Relaxed point defects in TlInS2 (I4/mcm)

Each is one defect in a periodic cell, named by the atoms that it adds and removes. Nearby atoms may have rearranged, and its site needn't be the most stable one. Unless it was free, the lattice is the bulk crystal's, which may come from another functional.

One S vacancy (In12S23Tl12, charge +2), relaxed in r2SCAN+rVV10:
47
Lattice="7.7936 -7.7936 0 3.8968 -3.8968 9.9948 -3.8968 -11.6904 3.3316" pbc="T T T"
In 3.947 -7.78 1.62
Tl 3.745 -11.703 1.71
Tl 7.939 -8.058 1.658
Tl 0.011 -7.844 1.695
In -0.117 -3.985 1.658
Tl 3.616 -3.817 1.681
S 5.304 -6.404 3.22
S 2.392 -17.093 3.329
S 1.325 -13.02 3.311
S 6.504 -10.352 3.332
S 1.308 -5.201 3.304
S -1.313 -10.347 3.366
S 2.684 -9.02 3.358
In 0.082 -11.65 4.975
Tl 3.97 -11.598 5.026
In 7.911 -11.586 4.967
Tl 0.082 -7.815 5.022
In 4.007 -7.676 4.996
In 3.21 -16.298 5.446
S 6.599 -12.883 6.634
S 1.44 -10.259 6.569
S 5.25 -9.083 6.63
S 5.239 -16.886 6.694
S 2.624 -14.278 6.704
S -1.189 -12.889 6.718
S 9.204 -10.27 6.745
S 2.603 -6.454 6.65
Tl 4.094 -19.322 8.308
Tl 0.191 -15.376 8.307
Tl 4.056 -11.667 8.337
In 0.191 -11.472 8.299
In 3.807 -7.901 8.29
Tl 7.53 -7.662 8.325
Tl 3.977 -4.169 8.294
In 4.068 -15.453 8.389
Tl 7.875 -15.406 8.352
In 7.852 -11.61 8.362
S 2.652 -16.828 9.943
S 6.484 -18.145 9.976
S 1.317 -12.99 9.959
S 9.122 -13.038 9.965
S 6.443 -10.379 10.012
S 2.51 -9.182 9.959
S 5.127 -6.561 9.981
S 5.289 -14.191 10.126
In 7.076 -20.195 11.193
In 3.876 -15.565 11.705

One S vacancy (In12S23Tl12, charge -2), relaxed in r2SCAN+rVV10:
47
Lattice="7.7936 -7.7936 0 3.8968 -3.8968 9.9948 -3.8968 -11.6904 3.3316" pbc="T T T"
Tl -0.065 -7.592 1.636
In 3.849 -7.855 1.692
In 0.071 -3.771 1.657
S 2.802 -16.679 3.305
S 1.337 -12.992 3.301
S -1.295 -10.377 3.322
S 1.249 -5.246 3.303
S 6.429 -10.429 3.36
S 2.533 -9.16 3.352
S 5.144 -6.534 3.375
Tl 0.372 -15.705 4.938
In 4.356 -14.999 4.912
Tl 3.779 -19.052 4.993
In -0.076 -11.795 4.974
In 7.718 -11.792 5.001
Tl -0.056 -7.947 4.983
In 3.832 -7.846 5.041
Tl 7.785 -7.798 5.01
Tl 3.883 -3.9 4.995
Tl 3.85 -11.677 5.057
S -1.393 -13.08 6.619
S 1.222 -10.456 6.646
S 5.199 -9.154 6.647
S 5.189 -16.959 6.662
S 6.412 -13.079 6.683
S 9.025 -10.491 6.675
S 2.53 -6.53 6.679
S 2.473 -14.321 6.754
Tl 7.669 -15.756 8.328
In 3.833 -15.694 8.281
In -0.121 -11.789 8.337
In 3.981 -7.746 8.316
Tl 3.658 -11.924 8.355
In 7.686 -11.776 8.382
S 6.429 -18.186 9.932
S 5.177 -14.333 9.947
S 1.26 -13.12 9.87
S 2.557 -16.953 10.013
S 9.051 -13.061 10.039
S 2.644 -9.041 9.985
S 5.255 -6.424 9.982
S 6.449 -10.399 10.063
Tl 4.323 -19.592 11.648
In 3.877 -15.609 11.632
In 8.341 -19.057 11.724
Tl 7.89 -15.7 11.662
Tl -0.096 -15.256 11.692

One S vacancy (In12S23Tl12, charge +1, atomic moments summing to 0.6 μB), relaxed in r2SCAN+rVV10:
47
Lattice="7.7936 -7.7936 0 3.8968 -3.8968 9.9948 -3.8968 -11.6904 3.3316" pbc="T T T"
In 3.964 -7.759 1.648
Tl 7.911 -8.016 1.652
Tl 0.014 -7.857 1.679
In -0.117 -3.971 1.651
Tl 3.655 -3.861 1.676
S 2.433 -17.044 3.326
S 1.32 -13.038 3.305
S 6.481 -10.366 3.32
S 2.664 -9.039 3.341
S 5.296 -6.403 3.286
S 1.298 -5.223 3.273
S -1.326 -10.367 3.366
In 0.074 -11.671 4.966
Tl 3.955 -11.607 5.021
In 7.886 -11.627 4.957
Tl 0.07 -7.833 5.014
In 3.977 -7.694 5.024
In 3.204 -16.344 5.511
S 1.448 -10.254 6.519
S 2.667 -14.242 6.735
S -1.186 -12.892 6.716
S 6.571 -12.914 6.656
S 9.179 -10.294 6.683
S 5.221 -9.131 6.662
S 2.564 -6.473 6.697
S 5.294 -16.88 6.756
Tl 4.097 -19.31 8.312
Tl 7.872 -15.405 8.345
Tl 0.228 -15.342 8.309
Tl 4.04 -11.677 8.339
In 7.852 -11.604 8.347
In 0.203 -11.444 8.273
In 3.807 -7.91 8.307
Tl 7.562 -7.692 8.325
Tl 3.937 -4.132 8.296
In 4.104 -15.431 8.401
S 6.497 -18.089 9.905
S 2.659 -16.816 9.94
S 1.35 -12.94 9.921
S 9.118 -13.017 9.972
S 6.461 -10.375 10.019
S 2.503 -9.183 9.975
S 5.134 -6.555 9.977
S 5.302 -14.18 10.161
In 7.042 -20.187 11.133
In 3.877 -15.571 11.706
Tl 7.644 -15.592 11.687

One S vacancy (In12S23Tl12, charge -1, atomic moments summing to 0.6 μB), relaxed in r2SCAN+rVV10:
47
Lattice="7.7936 -7.7936 0 3.8968 -3.8968 9.9948 -3.8968 -11.6904 3.3316" pbc="T T T"
Tl -0.017 -7.62 1.636
Tl 3.958 -11.708 1.662
In 3.883 -7.821 1.679
In 0.067 -3.779 1.665
S 2.679 -16.799 3.318
S 1.321 -12.999 3.301
S -1.304 -10.382 3.333
S 2.561 -9.135 3.341
S 1.281 -5.228 3.306
S 6.453 -10.402 3.365
S 5.175 -6.506 3.366
In 4.198 -15.188 4.849
Tl 0.233 -15.679 4.946
Tl 3.832 -19.163 5.003
In -0.062 -11.783 4.985
In 7.745 -11.773 4.999
Tl 3.839 -11.652 5.038
Tl 0.012 -7.947 4.975
In 3.86 -7.814 5.03
Tl 7.737 -7.842 5.011
S 5.221 -16.896 6.61
S 6.419 -13.077 6.65
S 1.252 -10.436 6.646
S 5.192 -9.154 6.644
S 2.521 -14.313 6.691
S -1.367 -13.047 6.665
S 9.034 -10.472 6.686
S 2.547 -6.517 6.684
In 3.868 -15.659 8.272
Tl 7.706 -15.705 8.32
Tl -0.003 -15.579 8.33
Tl 3.708 -11.891 8.346
In 3.95 -7.781 8.329
In 7.687 -11.771 8.359
In -0.078 -11.742 8.36
S 1.283 -13.071 9.935
S 6.511 -18.154 10.017
S 2.579 -16.931 9.98
S 5.188 -14.307 9.956
S 9.06 -13.05 10.015
S 6.441 -10.405 10.046
S 2.621 -9.057 10.026
S 5.246 -6.439 9.97
Tl 4.207 -19.557 11.639
In 3.875 -15.596 11.633
Tl -0.092 -15.394 11.685
In 8.194 -19.205 11.795

One Tl vacancy (In12S24Tl11, charge -1), relaxed in r2SCAN+rVV10:
47
Lattice="7.7936 -7.7936 0 3.8968 -3.8968 9.9948 -3.8968 -11.6904 3.3316" pbc="T T T"
Tl 3.89 -11.674 1.675
In 3.983 -7.799 1.651
Tl 0.043 -7.689 1.672
Tl 3.899 -3.912 1.66
In -0.007 -3.784 1.666
S 2.565 -16.898 3.289
S 5.197 -14.292 3.349
S 1.278 -12.982 3.314
S 6.425 -10.356 3.342
S -1.337 -10.329 3.332
S 2.603 -9.086 3.299
S 5.21 -6.462 3.339
S 1.292 -5.164 3.303
In 3.889 -15.672 4.985
In -0.096 -11.712 4.977
Tl 3.83 -11.733 5.002
In 7.755 -11.675 4.985
Tl -0.018 -7.82 4.99
In 3.9 -7.788 4.992
Tl 3.901 -3.914 5.189
S 5.258 -16.917 6.639
S 1.279 -10.409 6.632
S 5.211 -9.128 6.636
S 2.604 -14.315 6.655
S -1.31 -13.047 6.665
S 6.474 -13.015 6.656
S 9.087 -10.399 6.658
S 2.591 -6.495 6.679
Tl 3.899 -19.48 7.905
In 3.95 -15.606 8.312
Tl 7.845 -15.612 8.328
In -0.004 -11.725 8.321
Tl 3.907 -11.72 8.325
In 7.808 -11.72 8.328
In 3.947 -7.799 8.32
S 6.499 -18.164 9.976
S 2.619 -16.875 9.984
S 5.227 -14.255 9.985
S 9.121 -13.054 9.976
S 1.341 -12.996 9.986
S 6.516 -10.388 10.002
S 2.614 -9.075 9.999
S 5.247 -6.471 9.982
Tl 3.906 -19.47 11.475
In 7.799 -19.483 11.644
In 3.88 -15.526 11.657
Tl 0.012 -15.595 12.061

One In vacancy (In11S24Tl12, charge -3), loosely relaxed in r2SCAN+rVV10:
47
Lattice="7.7936 -7.7936 0 3.8968 -3.8968 9.9948 -3.8968 -11.6904 3.3316" pbc="T T T"
Tl 4.122 -11.739 1.685
In 3.901 -7.792 1.658
Tl -0.008 -7.629 1.731
In 0.155 -3.773 1.651
S 2.45 -17.027 3.156
S 5.337 -14.148 3.22
S 1.298 -12.992 3.288
S -1.297 -10.408 3.3
S 6.525 -10.356 3.301
S 2.571 -9.131 3.263
S 1.375 -5.196 3.289
S 5.162 -6.511 3.398
In 7.764 -11.766 4.94
Tl 3.866 -18.848 5.021
Tl 0.57 -15.6 4.994
Tl 3.861 -12.233 5.01
In -0.022 -11.723 5.003
In 3.784 -7.883 5.005
Tl -0.6 -7.838 5.034
S 9.06 -10.444 6.606
S 5.171 -9.163 6.625
S -1.313 -13.01 6.693
S 6.47 -13.015 6.677
S 1.274 -10.418 6.698
S 2.551 -6.506 6.664
S 2.486 -14.175 6.815
S 5.376 -17.073 6.891
In 3.927 -15.59 8.16
Tl 3.912 -19.473 8.304
Tl 0.077 -15.49 8.329
In 7.787 -11.687 8.338
Tl 7.851 -7.893 8.3
In 3.966 -7.758 8.287
Tl 3.835 -3.889 8.341
Tl 7.759 -15.665 8.354
Tl 3.739 -11.762 8.354
In -0.062 -11.675 8.406
S 2.608 -16.868 9.917
S 5.202 -14.261 9.916
S 5.29 -6.422 9.922
S 9.135 -12.973 9.984
S 6.494 -10.361 9.994
S 2.7 -9.025 9.999
S 6.484 -18.165 10.125
S 1.277 -12.961 10.084
In 3.924 -15.572 11.572
In 7.795 -19.461 11.862

One In vacancy (In11S24Tl12, charge -2, atomic moments summing to 0.7 μB), loosely relaxed in r2SCAN+rVV10:
47
Lattice="7.7936 -7.7936 0 3.8968 -3.8968 9.9948 -3.8968 -11.6904 3.3316" pbc="T T T"
In 3.9 -7.794 1.65
In 0.159 -3.769 1.644
Tl 4.132 -11.729 1.683
Tl 0.009 -7.624 1.745
S 2.461 -17.018 3.175
S 5.344 -14.149 3.23
S 1.306 -12.994 3.295
S -1.297 -10.401 3.312
S 6.522 -10.349 3.296
S 2.57 -9.13 3.257
S 1.387 -5.192 3.283
S 5.162 -6.502 3.387
In 7.766 -11.763 4.931
Tl 3.862 -18.833 5.02
Tl 0.601 -15.604 4.985
Tl 3.861 -12.285 5.017
In -0.022 -11.725 5.011
In 3.78 -7.877 5
Tl -0.628 -7.838 5.044
S 9.062 -10.441 6.597
S 5.169 -9.172 6.611
S -1.314 -13.012 6.702
S 6.464 -13.012 6.667
S 1.274 -10.419 6.704
S 2.549 -6.499 6.668
S 2.473 -14.176 6.815
S 5.363 -17.073 6.882
In 3.918 -15.592 8.174
Tl 3.9 -19.483 8.298
Tl 7.762 -15.664 8.349
Tl 0.058 -15.494 8.326
In 7.782 -11.682 8.331
Tl 7.857 -7.89 8.294
In 3.969 -7.765 8.282
Tl 3.727 -11.754 8.358
In -0.062 -11.677 8.413
Tl 3.845 -3.893 8.357
S 2.602 -16.869 9.929
S 5.201 -14.259 9.918
S 5.298 -6.426 9.911
S 9.131 -12.978 9.973
S 6.488 -10.352 9.993
S 2.697 -9.031 9.996
S 6.486 -18.157 10.133
S 1.284 -12.971 10.085
In 3.925 -15.57 11.58
In 7.804 -19.461 11.857

One interstitial S atom (In12S25Tl12, charge -2), loosely relaxed in r2SCAN+rVV10:
49
Lattice="7.7936 -7.7936 0 3.8968 -3.8968 9.9948 -3.8968 -11.6904 3.3316" pbc="T T T"
In 3.896 -7.948 1.588
Tl 3.975 -4.241 1.703
In 0.052 -3.877 1.67
Tl 7.76 -7.901 1.814
S 2.521 -9.282 3.089
S 5.088 -14.408 3.274
S -1.288 -10.41 3.26
S 6.368 -10.45 3.304
S 1.208 -5.403 3.303
S 2.145 -2.537 3.289
S 5.081 -6.696 3.39
S 2.591 -17.131 3.463
S 1.257 -13.072 3.513
Tl 3.996 -11.799 4.863
In 7.931 -11.564 4.924
Tl -0.079 -7.672 4.865
In 3.844 -15.637 5.018
In 0.214 -11.409 5.005
In 3.624 -8.11 4.989
S 1.766 -9.99 6.239
S 6.512 -12.953 6.557
S 2.572 -6.453 6.583
S 5.195 -16.873 6.686
S 2.501 -14.332 6.677
S 5.196 -9.127 6.693
S 9.094 -10.338 6.756
S -1.26 -12.205 6.867
Tl 7.803 -15.449 8.156
Tl 3.835 -11.564 8.201
In 3.856 -15.589 8.345
In 7.771 -11.711 8.302
In 3.831 -7.75 8.274
Tl 3.85 -19.416 8.49
Tl 0.099 -15.575 8.482
Tl 7.632 -7.88 8.491
In 0.327 -10.788 8.652
S 9.136 -13.074 9.883
S 5.145 -6.457 9.905
S 2.597 -16.964 10.015
S 5.192 -14.351 10.016
S 1.199 -12.995 10.002
S 6.405 -10.516 9.987
S 2.606 -9.096 9.984
S 6.033 -18.23 10.456
Tl 7.704 -15.848 11.523
Tl 3.693 -11.908 11.542
In 7.57 -19.688 11.672
In 3.965 -15.747 11.704
Tl 0.08 -15.6 11.736

One interstitial S atom (In12S25Tl12, charge -1, atomic moments summing to 0.6 μB), loosely relaxed in r2SCAN+rVV10:
49
Lattice="7.7936 -7.7936 0 3.8968 -3.8968 9.9948 -3.8968 -11.6904 3.3316" pbc="T T T"
Tl 3.904 -4.158 1.646
In 3.795 -7.972 1.654
In -0.054 -3.965 1.682
Tl 7.663 -7.907 1.77
S -1.34 -10.381 3.203
S 5.101 -14.366 3.284
S 6.364 -10.452 3.347
S 5.123 -6.606 3.317
S 1.226 -5.378 3.326
S 2.581 -17.073 3.388
S 1.264 -13.046 3.389
S 2.49 -9.218 3.356
S 2.168 -2.517 3.357
Tl 3.982 -11.707 4.906
In 0.173 -11.412 4.891
Tl -0.097 -7.657 4.916
In 3.813 -15.616 4.999
In 7.953 -11.542 4.959
In 3.774 -7.863 5.007
S 1.518 -10.118 6.468
S 5.177 -16.874 6.65
S 6.539 -12.939 6.597
S 5.176 -9.137 6.649
S 2.486 -14.313 6.667
S 2.538 -6.48 6.682
S -1.311 -12.182 6.784
S 9.126 -10.326 6.793
Tl 7.741 -15.424 8.224
Tl 4.022 -11.715 8.217
In 3.856 -15.587 8.307
In 7.806 -11.684 8.344
In 3.804 -7.873 8.311
Tl 7.712 -7.837 8.43
Tl 3.922 -4.032 8.414
Tl 3.845 -19.409 8.456
Tl 0.12 -15.611 8.489
In 0.417 -11.099 8.546
S 1.277 -13.032 9.946
S 5.121 -6.576 9.945
S 2.628 -16.981 9.983
S 5.189 -14.31 9.983
S 9.089 -13.084 9.954
S 6.4 -10.482 10.002
S 2.492 -9.198 9.967
S 6.349 -18.197 10.184
Tl 7.72 -15.799 11.584
In 3.918 -15.675 11.645
Tl 3.742 -11.832 11.588
In 7.681 -19.682 11.659

One interstitial Tl atom (In12S24Tl13, charge +3), loosely relaxed in r2SCAN+rVV10:
49
Lattice="7.7936 -7.7936 0 3.8968 -3.8968 9.9948 -3.8968 -11.6904 3.3316" pbc="T T T"
In 3.833 -7.852 1.658
In -0.777 -3.883 1.675
Tl 7.755 -7.775 1.829
Tl 2.526 -3.375 2.028
S 5.294 -14.127 3.185
S 0.96 -5.06 3.209
S 1.085 -12.972 3.324
S -1.414 -10.219 3.335
S 5.269 -6.54 3.293
S 2.538 -9.03 3.408
S 2.859 -16.907 3.474
S 6.235 -10.195 3.457
In 4.533 -15.558 4.996
Tl 3.814 -11.637 4.965
In -0.021 -11.465 4.962
In 7.621 -11.519 5.043
In 3.953 -7.786 5.048
Tl 0.275 -7.666 5.028
Tl 1.214 -15.952 5.18
S 2.826 -14.39 6.541
S 6.417 -12.981 6.645
S -1.401 -12.779 6.648
S 9.079 -10.371 6.694
S 1.349 -10.315 6.67
S 5.231 -9.148 6.7
S 2.624 -6.473 6.696
S 5.367 -17.028 6.751
Tl 7.743 -15.529 8.344
Tl 3.987 -11.836 8.314
In 7.751 -11.712 8.344
In 3.78 -7.998 8.323
In 3.933 -15.773 8.351
In 0.087 -11.574 8.373
Tl 3.94 -19.493 8.51
Tl 7.653 -7.811 8.478
Tl 3.742 -4.001 8.526
Tl -0.028 -15.509 8.587
S 2.337 -9.24 9.887
S 6.393 -18.174 10.004
S 2.447 -16.924 9.961
S 5.086 -14.303 10.008
S 9.041 -13.064 10.003
S 1.24 -13.027 10.007
S 6.487 -10.353 10.018
S 4.823 -6.519 10.134
In 7.779 -19.389 11.638
Tl 3.815 -11.691 11.62
Tl 7.312 -15.588 11.674
In 3.651 -15.539 11.653

One interstitial Tl atom (In12S24Tl13, charge +1), loosely relaxed in r2SCAN+rVV10:
49
Lattice="7.7936 -7.7936 0 3.8968 -3.8968 9.9948 -3.8968 -11.6904 3.3316" pbc="T T T"
In 3.873 -7.836 1.688
In -0.266 -3.859 1.685
Tl 3.087 -3.611 3.156
S 2.867 -17.073 3.278
S -1.348 -10.323 3.283
S 5.142 -6.435 3.334
S 5.193 -14.232 3.353
S 1.297 -12.909 3.395
S 6.364 -10.258 3.384
S 2.525 -9.077 3.355
S 0.907 -5.315 3.359
Tl 0.49 -15.78 4
In 3.942 -15.561 5.018
Tl 3.753 -11.698 4.993
In 7.558 -11.652 5.047
In -0.037 -11.54 5
Tl -0.028 -7.754 5.009
In 3.854 -7.778 5.013
Tl 3.819 -19.39 5.098
S 5.179 -9.16 6.631
S 5.232 -16.891 6.673
S 2.554 -14.308 6.667
S 6.408 -13.066 6.728
S -1.489 -12.609 6.727
S 9.069 -10.484 6.654
S 1.348 -10.304 6.657
S 2.599 -6.507 6.744
Tl 7.746 -8.061 7.791
Tl 3.8 -19.253 8.164
Tl 7.84 -15.564 8.332
In 3.966 -15.509 8.321
Tl 3.963 -11.738 8.281
In 7.813 -11.801 8.354
In 0.044 -11.515 8.372
In 3.907 -7.901 8.362
Tl 3.955 -4.223 8.723
Tl 0.273 -15.527 9.14
S 1.396 -12.918 9.92
S 2.718 -16.896 9.998
S 5.257 -14.227 10.012
S 9.123 -13.069 10.043
S 6.492 -10.438 9.981
S 2.486 -9.142 9.977
S 6.47 -18.146 10.098
S 5.175 -6.59 10.099
In 7.896 -19.471 11.643
Tl 3.892 -11.67 11.606
Tl 7.698 -15.61 11.669
In 3.939 -15.52 11.676

One interstitial Tl atom (In12S24Tl13, charge +2, atomic moments summing to 0.7 μB), loosely relaxed in r2SCAN+rVV10:
49
Lattice="7.7936 -7.7936 0 3.8968 -3.8968 9.9948 -3.8968 -11.6904 3.3316" pbc="T T T"
In 3.858 -7.828 1.694
In -0.702 -3.933 1.698
Tl 7.753 -7.818 1.816
Tl 2.51 -3.319 2.105
S 5.297 -14.157 3.212
S -1.385 -10.282 3.329
S 5.264 -6.526 3.342
S 0.914 -5.156 3.277
S 3.051 -17.055 3.373
S 1.129 -12.996 3.363
S 2.54 -9.052 3.396
S 6.254 -10.222 3.453
Tl 1.179 -16.007 4.883
In 4.467 -15.586 5.006
Tl 3.821 -11.668 4.998
In -0.009 -11.491 4.993
In 3.957 -7.803 5.039
Tl 0.241 -7.707 5.037
In 7.616 -11.557 5.059
S 2.795 -14.387 6.536
S 1.381 -10.27 6.649
S 2.568 -6.477 6.633
S 6.406 -12.972 6.7
S -1.394 -12.652 6.749
S 9.045 -10.354 6.697
S 5.178 -9.149 6.74
S 5.366 -17.012 6.776
In 3.908 -15.72 8.332
Tl 3.928 -11.841 8.329
In 3.669 -7.974 8.308
Tl 7.68 -15.435 8.365
In 7.728 -11.656 8.374
In 0.094 -11.437 8.398
Tl 7.532 -7.777 8.448
Tl 3.77 -4.049 8.42
Tl 3.947 -19.464 8.492
Tl 0.01 -15.456 8.499
S 1.302 -12.987 9.914
S 2.297 -9.243 9.915
S 2.473 -16.916 9.967
S 5.108 -14.312 10.019
S 9.043 -13.017 10.001
S 6.402 -18.154 10.096
S 6.476 -10.325 10.073
S 4.753 -6.511 10.068
In 7.859 -19.439 11.619
Tl 3.853 -11.723 11.644
In 3.716 -15.579 11.67
Tl 7.39 -15.598 11.703

One interstitial In atom (In13S24Tl12, charge +3), loosely relaxed in r2SCAN+rVV10:
49
Lattice="7.7936 -7.7936 0 3.8968 -3.8968 9.9948 -3.8968 -11.6904 3.3316" pbc="T T T"
Tl 3.496 -11.627 1.744
In 3.917 -7.791 1.706
In -1.057 -4.976 2.149
In 1.177 -2.732 2.195
S 5.141 -14.319 3.224
S 6.619 -10.447 3.228
S 1.265 -5.103 3.215
S 1.304 -13.044 3.309
S -1.345 -10.385 3.318
S 2.631 -16.873 3.432
S 2.634 -9.061 3.419
S 5.242 -6.448 3.351
In 0.089 -11.611 4.926
Tl 3.815 -19.147 4.987
Tl 0.35 -15.685 4.956
In 3.958 -15.536 5.085
In 7.852 -11.668 5.137
Tl 3.9 -11.584 5.112
Tl 0.107 -7.787 5.099
In 3.97 -7.711 5.082
S 1.393 -10.291 6.569
S 5.297 -16.849 6.676
S 2.638 -14.203 6.682
S 6.509 -12.977 6.696
S -1.173 -12.887 6.675
S 9.148 -10.33 6.714
S 5.22 -9.091 6.738
S 2.576 -6.463 6.735
In 3.913 -15.578 8.337
Tl 0.116 -15.458 8.346
Tl 7.655 -7.872 8.316
Tl 3.807 -4.015 8.312
Tl 4.039 -19.386 8.354
Tl 7.793 -15.391 8.444
Tl 4.091 -11.689 8.426
In 7.838 -11.651 8.401
In 0.271 -11.415 8.413
In 3.853 -7.815 8.425
S 2.422 -9.278 9.809
S 5.324 -6.356 9.81
S 2.53 -16.964 9.871
S 6.468 -18.151 9.979
S 1.319 -13.026 9.964
S 9.144 -12.997 10.034
S 6.495 -10.355 10.045
S 5.143 -14.34 10.119
In 7.681 -19.601 11.584
In 3.717 -15.771 11.671
Tl 3.967 -12.096 11.723

One interstitial In atom (In13S24Tl12, charge +1), loosely relaxed in r2SCAN+rVV10:
49
Lattice="7.7936 -7.7936 0 3.8968 -3.8968 9.9948 -3.8968 -11.6904 3.3316" pbc="T T T"
Tl 4.072 -4.313 1.52
Tl 3.835 -11.873 1.72
In 3.839 -7.979 1.669
In -0.167 -4.279 1.652
In 2.124 -2.629 3.136
S -1.278 -10.359 3.211
S 2.586 -16.939 3.295
S 5.177 -14.296 3.308
S 6.751 -10.441 3.342
S 5.112 -6.575 3.335
S 1.095 -5.641 3.344
S 1.307 -13.04 3.384
S 2.535 -9.214 3.372
In 0.275 -11.379 4.894
Tl 3.809 -19.299 4.981
In 3.705 -15.4 4.976
In 7.801 -11.943 5.046
Tl 4.062 -11.587 5.02
In 3.744 -7.817 5.037
Tl -0.235 -7.846 5.073
S 4.991 -16.746 6.6
S 9.106 -10.486 6.625
S 1.618 -10.209 6.625
S 2.367 -14.15 6.68
S 6.415 -13.06 6.741
S -1.408 -11.872 6.663
S 5.211 -9.064 6.655
S 2.521 -6.456 6.722
In 3.775 -15.438 8.298
In 7.814 -11.719 8.349
Tl 7.739 -7.871 8.295
In 3.845 -7.818 8.332
Tl 3.772 -19.305 8.371
Tl 7.683 -15.446 8.376
Tl 3.968 -11.679 8.361
In 0.27 -11.271 8.418
Tl 3.861 -4.026 8.398
Tl 0.128 -15.682 8.512
S 2.445 -9.23 9.849
S 1.279 -13.007 9.871
S 2.579 -16.909 9.965
S 5.21 -14.317 9.998
S 9.113 -13.09 9.979
S 6.461 -10.473 10.02
S 6.503 -18.101 10.117
S 5.14 -6.678 10.153
In 7.818 -19.571 11.635
In 3.931 -15.688 11.643
Tl 3.853 -11.932 11.641

One interstitial In atom (In13S24Tl12, charge +2, atomic moments summing to 0.6 μB), relaxed in r2SCAN+rVV10:
49
Lattice="7.7936 -7.7936 0 3.8968 -3.8968 9.9948 -3.8968 -11.6904 3.3316" pbc="T T T"
In 3.922 -7.815 1.691
In -1.047 -4.971 2.154
In 1.205 -2.687 2.181
S 5.166 -14.366 3.23
S 6.514 -10.514 3.281
S 5.246 -6.452 3.319
S 1.205 -5.209 3.279
S 1.294 -13.055 3.352
S -1.32 -10.4 3.367
S 2.639 -9.074 3.401
S 2.604 -16.884 3.455
Tl 3.842 -19.193 4.948
Tl 0.246 -15.716 4.937
In 0.131 -11.598 5
In 3.919 -15.523 5.091
In 7.833 -11.695 5.121
Tl 3.943 -11.535 5.082
Tl 0.107 -7.786 5.078
In 3.966 -7.7 5.051
S 1.472 -10.234 6.582
S 5.279 -16.844 6.665
S 2.637 -14.189 6.711
S 6.502 -12.981 6.728
S 9.13 -10.328 6.686
S 5.214 -9.1 6.694
S 2.562 -6.452 6.689
S -1.098 -12.792 6.813
Tl 4.084 -19.402 8.326
In 3.915 -15.586 8.346
Tl 0.104 -15.385 8.315
Tl 7.635 -7.821 8.288
Tl 3.827 -4.042 8.267
Tl 7.79 -15.386 8.426
Tl 4.066 -11.698 8.408
In 7.839 -11.625 8.391
In 0.307 -11.355 8.441
In 3.843 -7.814 8.375
S 5.316 -6.344 9.671
S 2.425 -9.263 9.805
S 2.54 -16.963 9.883
S 6.476 -18.133 10.045
S 1.353 -13.009 9.996
S 9.15 -12.994 10.006
S 5.142 -14.361 10.139
S 6.494 -10.357 10.052
In 7.678 -19.631 11.608
In 3.712 -15.785 11.707
Tl 7.39 -15.579 11.737
Tl 3.961 -12.103 11.717

S in place of one In atom (In11S25Tl12, charge +1), loosely relaxed in r2SCAN+rVV10:
48
Lattice="7.7936 -7.7936 0 3.8968 -3.8968 9.9948 -3.8968 -11.6904 3.3316" pbc="T T T"
Tl 3.882 -3.914 1.645
Tl 3.866 -11.673 1.677
Tl 0.032 -7.782 1.678
In 3.912 -7.793 1.675
Tl 7.806 -7.843 1.656
In 0.01 -3.898 1.678
S 1.317 -13.002 3.278
S -1.321 -10.365 3.314
S 2.589 -9.11 3.33
S 5.22 -6.486 3.348
S 1.316 -5.228 3.34
S 6.483 -10.391 3.358
S 2.667 -16.824 3.476
S 5.125 -14.323 3.454
S 3.94 -15.592 5.003
In 0.011 -11.692 4.956
Tl 3.907 -11.658 5.012
In 7.804 -11.708 5.015
Tl 7.773 -7.851 4.993
Tl 0.063 -7.812 5.01
In 3.906 -7.791 5.005
Tl 3.861 -3.905 4.984
S 5.13 -16.864 6.503
S 2.662 -14.354 6.498
S -1.294 -12.998 6.638
S 6.486 -13.014 6.674
S 1.302 -10.391 6.66
S 9.123 -10.386 6.684
S 5.229 -9.113 6.662
S 2.588 -6.478 6.679
In 3.904 -15.603 8.304
In -0.011 -11.69 8.332
Tl 3.916 -11.661 8.34
In 7.786 -11.697 8.339
In 3.902 -7.809 8.33
Tl 3.897 -3.921 8.322
Tl 7.853 -15.566 8.363
S 2.576 -16.891 9.947
S 5.197 -14.274 9.95
S 6.475 -18.172 10.011
S 1.319 -13.005 9.994
S 9.116 -13.007 9.997
S 6.489 -10.369 10.013
S 2.597 -9.122 10.004
S 5.211 -6.485 9.994
Tl 3.863 -19.437 11.647
In 3.879 -15.571 11.64
In 7.793 -19.487 11.652

Tl in place of one S atom (In12S23Tl13, charge +1), loosely relaxed in r2SCAN+rVV10:
48
Lattice="7.7936 -7.7936 0 3.8968 -3.8968 9.9948 -3.8968 -11.6904 3.3316" pbc="T T T"
In -0.012 -3.799 1.609
In 3.941 -7.808 1.693
S 2.962 -16.522 3.276
S 1.34 -13.031 3.322
S -1.321 -10.366 3.319
S 2.569 -9.125 3.341
S 1.027 -5.319 3.333
Tl 5.701 -13.841 3.402
S 6.334 -10.527 3.359
S 5.21 -6.474 3.352
Tl 3.893 -19.263 4.94
Tl 0.079 -15.627 4.911
In -0.068 -11.775 4.941
Tl 3.789 -3.963 4.944
Tl 7.707 -7.856 4.963
In 3.906 -7.777 5.012
In 7.736 -11.682 5.09
Tl 3.743 -11.517 5.122
Tl 0.107 -8.014 5.089
In 3.992 -15.375 5.204
S -1.439 -13.091 6.532
S 1.222 -10.441 6.622
S 5.227 -9.137 6.614
S 2.552 -6.504 6.65
S 5.171 -16.952 6.728
S 6.452 -13.025 6.749
S 9.081 -10.41 6.721
S 2.486 -14.292 6.831
In -0.157 -11.817 8.225
In 3.964 -7.778 8.292
In 3.83 -15.688 8.405
Tl 7.789 -15.672 8.354
Tl 3.783 -11.777 8.351
In 7.75 -11.739 8.404
S 1.281 -13.124 9.766
S 6.421 -18.209 9.868
S 2.617 -9.066 9.926
S 5.183 -14.343 10.04
S 9.115 -13.045 10.041
S 5.244 -6.455 9.984
S 2.532 -16.996 10.054
S 6.486 -10.381 10.079
In 8.167 -19.235 11.39
Tl 4.164 -19.514 11.63
Tl -0.026 -15.481 11.637
Tl 7.628 -15.502 11.606
Tl 4.083 -11.816 11.568
In 3.84 -15.661 11.686
